Relaxed structures from a DFT study of Pt on Pd's site in free-standing monolayer PdSe2 (pentagonal)

They can include metastable forms and reference structures, such as a clean host or a free molecule. Learned potentials proposed many of the starting structures, and made any amorphous part.

A slab (Pd23PtSe48, charge +2, net moment 2 μB), relaxed in r2SCAN+rVV10:
72
Lattice="16.9274 11.692 0 -16.9274 11.692 0 0 0 18" pbc="T T F"
Se 2.956 4.452 7.837
Se -14.215 10.2 8.018
Se -12.38 13.064 8.015
Se -0.196 1.163 8.133
Se -1.229 7.187 8.123
Se 4.478 7.327 8.084
Se -2.819 10.157 8.131
Se -8.458 10.147 8.173
Se 2.818 10.217 8.182
Se -6.842 13.057 8.164
Se -1.21 13.125 8.245
Se -8.451 16.014 8.169
Se 4.378 18.931 8.209
Se -6.846 7.186 8.266
Se 10.09 7.245 8.342
Se 8.464 10.18 8.305
Se 4.412 13.136 8.287
Se -2.84 16.033 8.325
Se -2.768 4.126 8.438
Pt -14.71 12.566 8.43
Se 10.096 13.089 8.414
Se 8.509 15.987 8.372
Se 2.767 16.067 8.367
Se -1.282 18.967 8.437
Pd 5.091 3.65 8.739
Se 13.838 10.075 8.681
Pd 2.259 6.59 8.768
Pd -0.401 3.555 8.853
Pd -6.243 9.43 8.945
Pd -0.609 9.442 8.888
Pd -11.953 9.497 8.865
Pd -9.065 12.381 8.919
Pd -9.083 6.549 9.016
Pd -3.402 6.465 8.977
Pd 7.848 6.55 8.961
Pd 5.028 9.514 8.96
Pd -3.426 12.373 8.956
Pd 2.193 12.418 9.007
Pd -6.263 15.275 8.977
Pd 7.838 12.408 9.075
Pd -0.625 15.342 9.093
Pd 5.008 15.362 9.063
Pd 2.167 18.324 9.071
Pd 10.597 9.443 9.24
Pd 10.712 15.303 9.206
Pd -3.49 18.199 9.212
Pd -0.82 21.205 9.269
Se 1.89 3.041 9.402
Se 0.064 5.828 9.594
Se 5.612 5.86 9.592
Se -3.998 8.734 9.64
Se 1.614 8.764 9.64
Se -11.304 11.707 9.644
Se -9.741 8.802 9.664
Se -5.645 11.665 9.688
Se -0.025 11.665 9.715
Pd 13.477 12.216 9.694
Se -9.689 14.621 9.652
Se 1.544 20.645 9.68
Se -5.62 5.875 9.842
Se 7.215 8.772 9.761
Se 5.607 11.723 9.792
Se -4.056 14.576 9.769
Se 7.217 14.633 9.845
Se 5.609 17.601 9.768
Se 1.582 14.624 9.852
Se -5.721 17.462 9.856
Se -0.011 17.582 9.901
Se 11.128 11.696 10.032
Se -3.979 2.92 10.079
Se 15.894 11.861 10.087
Se -4.211 20.322 10.163

A slab (Pd23PtSe48, charge +2), relaxed in r2SCAN+rVV10:
72
Lattice="16.9274 11.692 0 -16.9274 11.692 0 0 0 18" pbc="T T F"
Se -1.231 1.398 8.215
Se -2.841 4.32 8.226
Se -6.871 7.24 8.23
Se -1.214 7.239 8.232
Se 10.059 7.245 8.23
Se -8.489 10.159 8.228
Se -2.835 10.164 8.215
Se 8.44 10.163 8.243
Se 14.089 10.168 8.231
Se -6.87 13.089 8.212
Se -1.215 13.089 8.224
Se 10.059 13.087 8.244
Se -8.49 16.009 8.225
Se -2.836 16.013 8.217
Se 8.437 16.004 8.241
Se -1.216 18.935 8.234
Se 2.81 4.322 8.256
Se 4.421 7.24 8.258
Se -14.125 10.176 8.275
Se 2.806 10.165 8.265
Se -12.51 13.077 8.273
Se 4.422 13.085 8.265
Se 2.807 16.015 8.266
Se 4.42 18.936 8.262
Pd -0.622 3.622 8.986
Pd 5.025 3.624 9.014
Pd -9.086 6.545 8.998
Pd -3.438 6.549 8.983
Pd 2.2 6.545 9.016
Pd 7.843 6.547 8.994
Pd -11.902 9.473 9.027
Pd -6.263 9.47 8.973
Pd -0.622 9.47 8.993
Pd 5.025 9.469 9.019
Pd 10.664 9.471 8.991
Pt -14.728 12.394 9.013
Pd -9.081 12.39 8.99
Pd -3.439 12.394 8.968
Pd 2.199 12.393 9.014
Pd 7.843 12.393 9.009
Pd 13.484 12.396 8.988
Pd -6.265 15.316 8.969
Pd -0.621 15.318 8.992
Pd 5.025 15.317 9.02
Pd 10.663 15.317 8.991
Pd -3.439 18.24 8.981
Pd 2.198 18.243 9.015
Pd -0.621 21.164 8.995
Se -0.022 0.019 9.744
Se -4.043 2.935 9.745
Se -5.658 5.855 9.734
Se -4.042 8.782 9.732
Se -5.66 11.7 9.718
Se 11.268 11.698 9.75
Se -4.044 14.624 9.726
Se -5.66 17.542 9.729
Se -4.042 20.469 9.744
Se 1.596 2.918 9.752
Se -0.025 5.851 9.759
Se 5.63 5.852 9.769
Se -9.674 8.775 9.762
Se 1.591 8.773 9.763
Se 7.249 8.774 9.766
Se -11.285 11.697 9.788
Se -0.028 11.702 9.753
Se 5.627 11.697 9.778
Se -9.676 14.62 9.752
Se 1.592 14.622 9.764
Se 7.247 14.623 9.771
Se -0.027 17.547 9.761
Se 5.626 17.548 9.775
Se 1.588 20.466 9.773

A slab (Pd23PtSe48, charge +1, net moment 1 μB), relaxed in r2SCAN+rVV10:
72
Lattice="16.9274 11.692 0 -16.9274 11.692 0 0 0 18" pbc="T T F"
Se 2.946 4.445 7.878
Se -14.224 10.194 8.039
Se -12.382 13.065 8.05
Se -1.23 7.188 8.149
Se 4.469 7.327 8.09
Se -0.179 1.179 8.177
Se -8.458 10.145 8.208
Se -2.819 10.148 8.153
Se 2.816 10.222 8.19
Se -6.844 13.05 8.176
Se -8.45 16.012 8.175
Se 4.365 18.944 8.241
Se -6.846 7.179 8.291
Se 10.087 7.242 8.325
Se 8.461 10.183 8.299
Se -1.214 13.12 8.257
Se 4.409 13.142 8.29
Se -2.838 16.024 8.315
Se -2.766 4.112 8.428
Se 10.087 13.092 8.403
Se 8.514 15.996 8.389
Se 2.77 16.076 8.382
Se -1.274 18.957 8.423
Pt -14.704 12.561 8.486
Se 13.852 10.08 8.64
Pd 5.089 3.652 8.765
Pd 2.255 6.592 8.791
Pd -0.405 3.564 8.911
Pd -0.609 9.441 8.906
Pd -11.958 9.504 8.902
Pd -9.064 12.382 8.943
Pd -9.084 6.549 9.043
Pd -3.4 6.457 8.992
Pd 7.848 6.55 8.957
Pd -6.244 9.427 8.972
Pd 5.025 9.516 8.962
Pd -3.428 12.368 8.968
Pd 2.193 12.421 9.02
Pd -6.262 15.274 8.977
Pd 7.834 12.408 9.072
Pd -0.627 15.339 9.098
Pd 5.007 15.364 9.076
Pd 2.161 18.329 9.102
Pd 10.599 9.444 9.215
Pd 10.714 15.297 9.21
Pd -3.486 18.198 9.191
Pd -0.814 21.195 9.245
Se 1.886 3.042 9.456
Se 0.065 5.838 9.627
Se 5.614 5.866 9.601
Se -4.004 8.725 9.664
Se -9.749 8.799 9.691
Se 1.616 8.771 9.661
Se -11.299 11.711 9.679
Se -5.644 11.663 9.711
Se -0.021 11.665 9.725
Pd 13.473 12.22 9.663
Se -9.687 14.625 9.664
Se 1.541 20.654 9.737
Se 7.213 8.771 9.753
Se 5.607 11.726 9.798
Se -4.058 14.575 9.772
Se 7.215 14.631 9.846
Se -5.715 17.465 9.842
Se 5.607 17.603 9.793
Se -5.61 5.861 9.863
Se 1.578 14.628 9.864
Se -0.019 17.577 9.906
Se 11.128 11.693 10.015
Se -3.977 2.916 10.098
Se 15.875 11.838 10.093
Se -4.203 20.33 10.122

A slab (Pd23PtSe48, charge +1, net moment 1 μB), relaxed in r2SCAN+rVV10:
72
Lattice="16.9274 11.692 0 -16.9274 11.692 0 0 0 18" pbc="T T F"
Se -1.239 1.403 8.213
Se -2.844 4.325 8.247
Se 2.812 4.324 8.249
Se 10.058 7.244 8.246
Se 8.445 10.163 8.248
Se 14.086 10.168 8.23
Se -6.866 13.087 8.248
Se -1.223 13.087 8.247
Se -8.482 16.007 8.24
Se -2.839 16.009 8.237
Se -1.224 18.933 8.232
Se 4.42 18.933 8.25
Se -6.868 7.241 8.267
Se -1.223 7.242 8.255
Se 4.419 7.239 8.251
Se -14.121 10.175 8.257
Se -8.479 10.158 8.251
Se -2.839 10.164 8.254
Se 2.806 10.165 8.263
Se -12.509 13.077 8.263
Se 4.42 13.083 8.255
Se 10.058 13.09 8.26
Se 2.808 16.014 8.258
Se 8.445 16.005 8.257
Pd -0.624 3.622 8.991
Pd 5.024 3.624 9.011
Pd -9.086 6.545 9.014
Pd -3.44 6.55 9.02
Pd 2.201 6.544 9.014
Pd 7.843 6.546 9.002
Pd -11.903 9.472 9.018
Pd -6.261 9.47 9.015
Pd -0.622 9.47 9.017
Pd 5.023 9.469 9.013
Pd 10.665 9.471 9.003
Pt -14.727 12.393 8.997
Pd -9.081 12.39 9.008
Pd -3.44 12.395 9.009
Pd 2.2 12.394 9.014
Pd 7.841 12.392 9.014
Pd 13.484 12.396 8.996
Pd -6.263 15.316 9
Pd -0.622 15.318 9.003
Pd 5.023 15.316 9.014
Pd 10.664 15.316 9.017
Pd -3.44 18.24 8.995
Pd 2.2 18.243 9.004
Pd -0.622 21.164 8.985
Se -0.017 0.018 9.731
Se 1.595 2.916 9.744
Se -4.042 2.932 9.769
Se -0.017 5.849 9.771
Se -5.656 5.851 9.772
Se 5.628 5.852 9.769
Se -9.684 8.774 9.775
Se -4.043 8.782 9.78
Se 1.594 8.771 9.768
Se 7.242 8.773 9.769
Se -11.29 11.695 9.787
Se -5.658 11.7 9.762
Se -0.019 11.704 9.773
Se 5.625 11.697 9.776
Se 11.272 11.696 9.762
Se -9.684 14.619 9.764
Se -4.044 14.628 9.763
Se 1.593 14.623 9.762
Se 7.239 14.62 9.779
Se -5.656 17.544 9.751
Se 5.622 17.546 9.774
Se -0.021 17.55 9.76
Se -4.041 20.472 9.755
Se 1.587 20.467 9.756

A slab (Pd23PtSe48), relaxed in r2SCAN+rVV10:
72
Lattice="16.9274 11.692 0 -16.9274 11.692 0 0 0 18" pbc="T T F"
Se -1.24 1.401 8.216
Se -2.84 4.322 8.241
Se 2.812 4.322 8.244
Se -14.121 10.173 8.248
Se -8.476 10.163 8.249
Se 14.089 10.165 8.238
Se -6.866 13.088 8.248
Se -8.478 16.011 8.25
Se -1.228 18.93 8.244
Se 4.416 18.937 8.25
Se -6.867 7.241 8.252
Se -1.226 7.242 8.251
Se 4.416 7.244 8.255
Se 10.06 7.242 8.251
Se -2.835 10.164 8.255
Se 2.806 10.164 8.259
Se 8.449 10.166 8.254
Se -12.514 13.084 8.267
Se -1.225 13.086 8.255
Se 4.416 13.088 8.257
Se 10.058 13.088 8.253
Se -2.836 16.008 8.251
Se 2.806 16.012 8.254
Se 8.449 16.01 8.252
Pd -0.622 3.621 8.99
Pd 5.022 3.626 9.016
Pd -9.084 6.548 9.01
Pd -3.441 6.548 9.011
Pd 2.201 6.546 9.013
Pd 7.844 6.548 9.011
Pd -11.904 9.473 9.014
Pd -6.262 9.47 9.012
Pd -0.62 9.469 9.015
Pd 5.022 9.472 9.017
Pd 10.665 9.471 9.011
Pt -14.727 12.393 8.999
Pd -9.08 12.392 9.009
Pd -3.441 12.393 9.014
Pd 2.2 12.394 9.017
Pd 7.843 12.395 9.015
Pd 13.483 12.395 8.998
Pd -6.262 15.317 9.01
Pd -0.62 15.316 9.012
Pd 5.022 15.318 9.014
Pd 10.665 15.317 9.011
Pd -3.442 18.239 9.007
Pd 2.201 18.243 9.009
Pd -0.621 21.162 8.991
Se -0.012 0.014 9.733
Se -4.045 2.931 9.764
Se 1.594 2.92 9.754
Se -0.016 5.846 9.765
Se -5.656 5.853 9.772
Se 5.63 5.855 9.771
Se -9.687 8.777 9.77
Se -4.047 8.776 9.774
Se 1.594 8.773 9.776
Se 7.239 8.777 9.773
Se -11.287 11.695 9.784
Se -5.657 11.7 9.771
Se -0.015 11.699 9.776
Se 5.628 11.701 9.776
Se 11.272 11.7 9.77
Se -9.688 14.621 9.769
Se -4.047 14.623 9.772
Se 1.595 14.624 9.774
Se 7.237 14.624 9.773
Se -5.657 17.546 9.77
Se -0.016 17.547 9.768
Se 5.627 17.549 9.77
Se -4.044 20.47 9.764
Se 1.589 20.471 9.767

A slab (Pd23PtSe48), relaxed in r2SCAN+rVV10:
72
Lattice="16.9274 11.692 0 -16.9274 11.692 0 0 0 18" pbc="T T F"
Se 2.965 4.466 7.836
Se -14.239 10.191 8.047
Se -12.376 13.065 8.012
Se -1.221 7.184 8.136
Se 4.484 7.337 8.075
Se -0.194 1.162 8.158
Se -8.458 10.134 8.211
Se -2.821 10.139 8.158
Se 2.814 10.229 8.201
Se -6.845 13.043 8.17
Se -8.448 16.011 8.176
Se -6.847 7.165 8.309
Se 10.083 7.237 8.335
Se 8.454 10.185 8.32
Se -1.216 13.119 8.269
Se 4.403 13.146 8.318
Se -2.844 16.021 8.331
Se 4.334 18.961 8.27
Se -2.767 4.088 8.391
Pt -14.697 12.586 8.447
Se 10.081 13.074 8.438
Se 8.516 15.988 8.409
Se 2.764 16.086 8.403
Se -1.302 18.957 8.452
Pd 5.1 3.655 8.729
Se 13.831 10.062 8.694
Pd 2.27 6.6 8.77
Pd -0.385 3.566 8.877
Pd -0.609 9.437 8.906
Pd -11.968 9.516 8.909
Pd -9.063 12.376 8.933
Pd -3.379 6.44 8.985
Pd 7.844 6.545 8.962
Pd -6.244 9.415 8.974
Pd 5.02 9.517 8.972
Pd -3.43 12.359 8.968
Pd 2.187 12.424 9.037
Pd -6.267 15.263 8.98
Pd -9.088 6.544 9.056
Pd 7.823 12.407 9.102
Pd -0.634 15.337 9.113
Pd 4.999 15.368 9.096
Pd 2.134 18.34 9.124
Pd 10.721 15.275 9.221
Pd -3.51 18.184 9.215
Pd 10.576 9.43 9.255
Pd -0.847 21.188 9.278
Se 1.894 3.052 9.4
Se 0.085 5.832 9.597
Se 5.606 5.862 9.595
Se -4.005 8.707 9.663
Se -9.757 8.798 9.698
Se 1.614 8.765 9.658
Se -11.303 11.723 9.66
Se -5.645 11.653 9.702
Se -0.026 11.659 9.734
Pd 13.459 12.181 9.709
Se -9.693 14.617 9.656
Se 7.202 8.762 9.765
Se 5.596 11.722 9.822
Se -4.066 14.562 9.776
Se 5.6 17.61 9.8
Se 1.527 20.673 9.779
Se -5.58 5.832 9.854
Se 1.571 14.631 9.877
Se 7.206 14.632 9.867
Se -5.739 17.45 9.862
Se -0.039 17.578 9.924
Se -3.958 2.912 10.111
Se 11.118 11.677 10.054
Se 15.885 11.854 10.114
Se -4.231 20.303 10.164

A slab (Pd23PtSe48), relaxed in HSE06:
72
Lattice="17.0428 11.6918 0 -17.0428 11.6918 0 0 0 17" pbc="T T F"
Se -1.253 1.394 7.743
Se -2.849 4.317 7.758
Se 2.841 4.318 7.763
Se -6.926 7.239 7.769
Se -1.245 7.239 7.766
Se 4.437 7.241 7.772
Se 10.118 7.239 7.769
Se -14.21 10.17 7.772
Se -8.526 10.161 7.77
Se -2.845 10.161 7.77
Se 2.835 10.161 7.774
Se 8.516 10.163 7.772
Se 14.196 10.161 7.76
Se -12.609 13.081 7.785
Se -6.924 13.085 7.768
Se -1.244 13.084 7.771
Se 4.436 13.085 7.773
Se 10.116 13.085 7.77
Se -8.526 16.007 7.77
Se -2.845 16.006 7.769
Se 2.835 16.009 7.77
Se 8.516 16.008 7.77
Se -1.245 18.928 7.766
Se 4.436 18.934 7.768
Pd -0.625 3.621 8.486
Pd 5.056 3.626 8.512
Pd -9.147 6.548 8.506
Pd -3.465 6.548 8.503
Pd 2.215 6.546 8.506
Pd 7.897 6.548 8.507
Pd -11.988 9.473 8.512
Pd -6.305 9.47 8.507
Pd -0.625 9.469 8.508
Pd 5.056 9.472 8.511
Pd 10.738 9.471 8.506
Pt -14.827 12.393 8.501
Pd -9.143 12.392 8.507
Pd -3.465 12.393 8.508
Pd 2.216 12.394 8.51
Pd 7.896 12.394 8.509
Pd 13.576 12.394 8.497
Pd -6.305 15.316 8.506
Pd -0.624 15.316 8.507
Pd 5.055 15.318 8.508
Pd 10.737 15.317 8.505
Pd -3.465 18.239 8.504
Pd 2.215 18.242 8.505
Pd -0.626 21.161 8.495
Se -0.003 0.015 9.217
Se -4.083 2.934 9.236
Se 1.596 2.925 9.23
Se -5.685 5.857 9.243
Se -0.006 5.85 9.235
Se 5.677 5.857 9.244
Se -9.766 8.78 9.245
Se -4.085 8.779 9.244
Se 1.595 8.777 9.246
Se 7.278 8.78 9.246
Se -5.686 11.702 9.243
Se -0.005 11.701 9.246
Se 5.676 11.704 9.248
Se 11.358 11.703 9.242
Se -9.764 14.624 9.245
Se -4.085 14.625 9.244
Se 1.596 14.626 9.245
Se 7.276 14.627 9.246
Se -5.686 17.549 9.244
Se -0.005 17.548 9.242
Se 5.674 17.551 9.243
Se -4.083 20.472 9.239
Se 1.591 20.471 9.245
Se -11.358 11.699 9.257

A slab (Pd23PtSe48, charge -1, net moment 1 μB), relaxed in r2SCAN+rVV10:
72
Lattice="16.9274 11.692 0 -16.9274 11.692 0 0 0 18" pbc="T T F"
Se 2.942 4.437 7.793
Se -1.201 7.194 7.971
Se 4.489 7.328 7.965
Se -2.828 10.148 8.001
Se -14.264 10.196 8.041
Se -12.409 13.062 7.973
Se -6.859 13.051 8.046
Se -8.472 10.135 8.12
Se 2.823 10.234 8.066
Se -1.217 13.118 8.082
Se -8.453 16.02 8.064
Se -2.842 16.022 8.126
Se -6.852 7.166 8.225
Se 10.079 7.245 8.185
Se 8.464 10.203 8.24
Se 4.411 13.149 8.21
Se -1.306 18.986 8.234
Se 4.331 18.977 8.208
Se -0.235 1.126 8.259
Se -2.745 4.119 8.291
Se 8.515 15.983 8.333
Se 2.774 16.093 8.273
Se 13.868 10.077 8.378
Pt -14.723 12.583 8.458
Se 10.104 13.038 8.459
Pd 5.092 3.653 8.661
Pd 2.272 6.601 8.664
Pd -0.612 9.449 8.745
Pd -0.394 3.569 8.85
Pd -3.353 6.464 8.837
Pd 7.846 6.551 8.848
Pd -9.068 12.38 8.837
Pd -3.428 12.371 8.798
Pd -6.263 15.276 8.839
Pd -6.249 9.428 8.864
Pd -11.976 9.522 8.867
Pd 5.02 9.514 8.856
Pd 2.185 12.43 8.893
Pd -0.638 15.336 8.921
Pd -9.089 6.543 8.978
Pd 7.821 12.409 9.049
Pd 4.998 15.368 8.998
Pd -3.501 18.19 9.008
Pd 2.123 18.335 9.019
Pd 10.595 9.422 9.134
Pd 10.73 15.267 9.136
Pd -0.849 21.182 9.153
Se 1.876 3.053 9.398
Se 0.078 5.858 9.475
Se 5.61 5.869 9.496
Se -4.001 8.73 9.523
Se 1.605 8.776 9.514
Se -9.755 8.799 9.622
Se -11.295 11.729 9.603
Se -5.633 11.667 9.562
Se -0.036 11.672 9.569
Se -9.686 14.626 9.557
Se -4.049 14.58 9.599
Se -5.539 5.825 9.731
Se 7.202 8.764 9.659
Se 5.582 11.715 9.724
Pd 13.446 12.133 9.679
Se 1.554 14.636 9.721
Se -5.714 17.469 9.698
Se -0.075 17.577 9.734
Se 5.6 17.604 9.718
Se 1.497 20.636 9.74
Se 7.2 14.638 9.794
Se -4.151 20.345 9.922
Se -3.957 2.873 9.967
Se 11.111 11.608 10.093
Se 15.898 11.74 10.207

A slab (Pd23PtSe48, charge -1, net moment 1 μB), relaxed in r2SCAN+rVV10:
72
Lattice="16.9274 11.692 0 -16.9274 11.692 0 0 0 18" pbc="T T F"
Se -1.224 1.398 8.172
Se -2.826 4.32 8.211
Se 2.807 4.321 8.226
Se -1.213 7.236 8.21
Se 10.045 7.237 8.234
Se -14.121 10.174 8.247
Se -2.821 10.157 8.223
Se 2.801 10.166 8.235
Se 14.108 10.163 8.193
Se -1.211 13.079 8.201
Se 10.045 13.087 8.249
Se -2.819 16.004 8.199
Se 2.804 16.015 8.235
Se -1.21 18.925 8.186
Se -6.881 7.237 8.27
Se 4.421 7.245 8.256
Se -8.491 10.167 8.302
Se 8.434 10.174 8.271
Se -12.506 13.082 8.291
Se -6.881 13.079 8.255
Se 4.421 13.091 8.26
Se -8.495 16.014 8.275
Se 8.433 16.02 8.29
Se 4.424 18.941 8.273
Pd -3.428 18.234 8.947
Pd -0.612 3.619 8.96
Pd 5.012 3.631 9.032
Pd -3.429 6.543 8.977
Pd 2.202 6.545 8.995
Pd -9.099 6.552 9.05
Pd 7.83 6.553 9.022
Pd -11.913 9.477 9.048
Pd -6.261 9.469 9.018
Pd -0.609 9.464 8.98
Pd 5.012 9.475 9.018
Pd 10.663 9.469 8.985
Pt -14.726 12.393 8.997
Pd -9.094 12.398 9.048
Pd -3.428 12.388 8.969
Pd 2.201 12.394 8.997
Pd 7.829 12.4 9.031
Pd 13.496 12.389 8.951
Pd -6.264 15.317 8.992
Pd -0.61 15.311 8.966
Pd 5.012 15.322 9.027
Pd 10.662 15.318 9.006
Pd 2.201 18.243 8.997
Pd -0.609 21.157 8.953
Se -0.018 0.011 9.701
Se -4.034 2.922 9.716
Se -0.016 5.846 9.734
Se -4.032 8.77 9.736
Se -0.017 11.698 9.736
Se 11.282 11.701 9.738
Se -4.034 14.619 9.711
Se -0.022 17.543 9.724
Se -5.644 17.552 9.731
Se -4.033 20.462 9.698
Se 1.6 2.919 9.75
Se -5.643 5.856 9.763
Se 5.615 5.864 9.791
Se -9.703 8.778 9.812
Se 1.603 8.772 9.764
Se 7.223 8.78 9.778
Se -11.302 11.701 9.828
Se -5.643 11.707 9.756
Se 5.613 11.704 9.791
Se -9.704 14.629 9.792
Se 1.6 14.622 9.759
Se 7.22 14.625 9.793
Se 5.61 17.55 9.805
Se 1.593 20.466 9.766

A slab (Pd23PtSe48, charge -2), relaxed in r2SCAN+rVV10:
72
Lattice="16.9274 11.692 0 -16.9274 11.692 0 0 0 18" pbc="T T F"
Se -1.229 1.414 8.127
Se -2.836 4.322 8.136
Se 2.839 4.336 8.2
Se -1.217 7.234 8.163
Se 14.128 10.148 8.218
Se -2.815 10.158 8.248
Se -1.22 13.1 8.206
Se 10.058 13.082 8.2
Se -2.823 16.001 8.2
Se -1.204 18.908 8.205
Se -6.893 7.242 8.264
Se 4.434 7.235 8.274
Se 10.035 7.234 8.258
Se -14.108 10.173 8.321
Se 2.819 10.175 8.274
Se 8.437 10.173 8.341
Se -12.501 13.09 8.328
Se -6.874 13.077 8.263
Se 4.414 13.112 8.293
Se -8.517 16.008 8.306
Se 2.809 16.023 8.293
Se 8.404 16.022 8.277
Se 4.421 18.938 8.325
Se -8.492 10.172 8.366
Pd -0.628 3.637 8.911
Pd -3.435 6.541 8.927
Pd 13.5 12.389 8.923
Pd 2.19 6.548 8.984
Pd -0.596 9.443 8.972
Pd -6.264 9.453 9.031
Pd 5.025 9.475 9.043
Pd 10.665 9.453 9.002
Pt -14.726 12.406 9.013
Pd -3.428 12.389 8.987
Pd 2.197 12.407 9.027
Pd 7.854 12.427 9.043
Pd -6.287 15.319 9.014
Pd -0.623 15.324 9
Pd 10.638 15.322 8.967
Pd -3.431 18.23 8.95
Pd -0.587 21.134 8.979
Pd 5.015 3.639 9.081
Pd -9.105 6.541 9.066
Pd 7.819 6.534 9.059
Pd -11.902 9.477 9.099
Pd -9.079 12.418 9.096
Pd 5.016 15.331 9.088
Pd 2.182 18.249 9.063
Se -0.024 0.022 9.67
Se -4.04 2.939 9.661
Se 1.586 2.939 9.715
Se -5.634 5.848 9.74
Se -0.032 5.846 9.694
Se -4.036 8.75 9.735
Se -0.02 11.688 9.718
Se 11.29 11.7 9.703
Se -4.04 14.631 9.728
Se -4.032 20.454 9.716
Se 1.616 8.767 9.782
Se 7.216 8.753 9.848
Se -5.64 11.694 9.76
Se 5.64 11.707 9.786
Se 1.589 14.623 9.803
Se 7.24 14.643 9.826
Se -5.638 17.55 9.754
Se -0.04 17.542 9.769
Se 5.607 5.881 9.851
Se -9.699 8.756 9.873
Se -11.288 11.703 9.858
Se -9.701 14.642 9.852
Se 5.617 17.56 9.862
Se 1.605 20.476 9.856

A slab (Pd23PtSe48, charge -2), relaxed in r2SCAN+rVV10:
72
Lattice="16.9274 11.692 0 -16.9274 11.692 0 0 0 18" pbc="T T F"
Se 3.109 4.478 7.676
Se 4.497 7.272 7.958
Se 2.796 10.192 8.085
Se -2.788 4.306 8.234
Se -6.874 7.264 8.245
Se 8.475 10.173 8.227
Se 4.411 13.128 8.159
Se 10.082 13.083 8.232
Se 8.451 16.042 8.195
Se -1.177 7.184 8.306
Se 10.092 7.233 8.311
Se -8.487 10.203 8.292
Se -2.824 10.153 8.313
Se -1.236 13.081 8.335
Se 2.766 16.043 8.275
Se 4.342 18.989 8.306
Se -1.215 1.308 8.446
Se 14.119 10.163 8.439
Se -6.888 13.106 8.366
Se -12.751 13.197 8.414
Se -8.487 15.985 8.363
Se -2.842 16.006 8.414
Se -1.24 18.915 8.437
Se -14.208 10.232 8.471
Pd 2.305 6.549 8.684
Pd 5.022 9.493 8.833
Pd 2.217 12.396 8.94
Pd 7.845 12.413 8.94
Pd 5.011 3.7 8.99
Pd -3.411 6.524 9.03
Pd -9.097 6.572 8.98
Pd 7.849 6.56 8.992
Pd -0.587 9.436 9.006
Pd -6.269 9.473 9.044
Pd 5.004 15.345 8.951
Pd 10.659 15.323 8.971
Pd -0.624 3.554 9.099
Pd -11.954 9.513 9.072
Pd 10.657 9.473 9.071
Pd -9.127 12.422 9.069
Pd -3.442 12.374 9.104
Pd 13.46 12.387 9.134
Pd -6.272 15.315 9.146
Pd -0.618 15.295 9.128
Pd 2.172 18.241 9.132
Pd -3.459 18.225 9.176
Pd -0.629 21.14 9.254
Pt -14.829 12.399 9.352
Se 5.579 5.958 9.638
Se 1.666 8.725 9.597
Se 0.226 5.741 9.654
Se -5.652 5.846 9.737
Se 7.184 8.78 9.688
Se 5.62 11.723 9.661
Se 7.222 14.637 9.683
Se 5.62 17.562 9.739
Se -4.057 2.962 9.762
Se -4.049 8.747 9.796
Se -9.718 8.792 9.766
Se -5.662 11.679 9.847
Se 0.046 11.653 9.764
Se 11.219 11.715 9.829
Se -11.356 11.757 9.787
Se 1.622 14.595 9.793
Se -9.762 14.634 9.879
Se -4.059 14.592 9.904
Se -5.692 17.55 9.897
Se -0.018 17.508 9.925
Se -4.084 20.462 9.907
Se 1.597 20.441 9.998
Se 16.845 11.672 10.089
Se 1.356 2.808 10.324

A slab (Pd23PtSe48, charge -2), relaxed in r2SCAN+rVV10:
72
Lattice="16.9274 11.692 0 -16.9274 11.692 0 0 0 18" pbc="T T F"
Se -1.236 1.384 8.113
Se -1.232 7.23 8.134
Se -2.863 4.317 8.211
Se 2.836 4.3 8.168
Se 4.44 7.233 8.202
Se -14.094 10.154 8.234
Se 2.833 10.154 8.186
Se -1.225 13.078 8.151
Se 4.429 13.097 8.222
Se -2.858 16.007 8.246
Se 2.829 16.002 8.21
Se -1.229 18.915 8.173
Se -6.874 7.246 8.32
Se 10.061 7.244 8.304
Se -2.849 10.166 8.25
Se 8.447 10.17 8.33
Se 14.082 10.16 8.258
Se -12.496 13.079 8.258
Se -6.865 13.091 8.31
Se 10.061 13.095 8.299
Se -8.484 16.01 8.33
Se 8.439 16.015 8.342
Se 4.437 18.929 8.255
Se -8.486 10.167 8.366
Pd -0.638 3.605 8.901
Pd 2.206 6.536 8.905
Pd -0.626 9.442 8.923
Pt -14.721 12.383 8.943
Pd 2.207 12.384 8.934
Pd -0.636 15.299 8.944
Pd -0.623 21.134 8.942
Pd 5.023 3.626 9.017
Pd -3.438 6.54 8.974
Pd -11.894 9.464 9.049
Pd 5.032 9.463 8.99
Pd -3.429 12.397 8.999
Pd 13.495 12.397 8.982
Pd 5.023 15.318 9.027
Pd -3.441 18.231 8.998
Pd 2.204 18.234 8.957
Pd -9.105 6.557 9.091
Pd 7.824 6.557 9.059
Pd -6.26 9.472 9.075
Pd 10.667 9.474 9.059
Pd -9.09 12.414 9.087
Pd 7.833 12.413 9.061
Pd -6.262 15.318 9.073
Pd 10.665 15.32 9.067
Se -0.016 5.84 9.64
Se 16.912 11.7 9.637
Se 1.598 2.917 9.673
Se 1.605 8.758 9.677
Se -0.014 11.684 9.658
Se 5.611 11.693 9.743
Se 1.598 14.608 9.704
Se -0.018 17.533 9.689
Se 1.597 20.456 9.731
Se -4.025 2.937 9.759
Se -5.629 5.862 9.808
Se 5.6 5.856 9.755
Se -4.03 8.763 9.772
Se 7.235 8.782 9.841
Se -11.302 11.694 9.795
Se -5.63 11.706 9.804
Se 11.295 11.708 9.791
Se -4.03 14.625 9.784
Se 5.602 17.539 9.795
Se -5.64 17.555 9.811
Se -4.039 20.458 9.781
Se -9.687 8.779 9.887
Se -9.697 14.636 9.853
Se 7.232 14.625 9.854
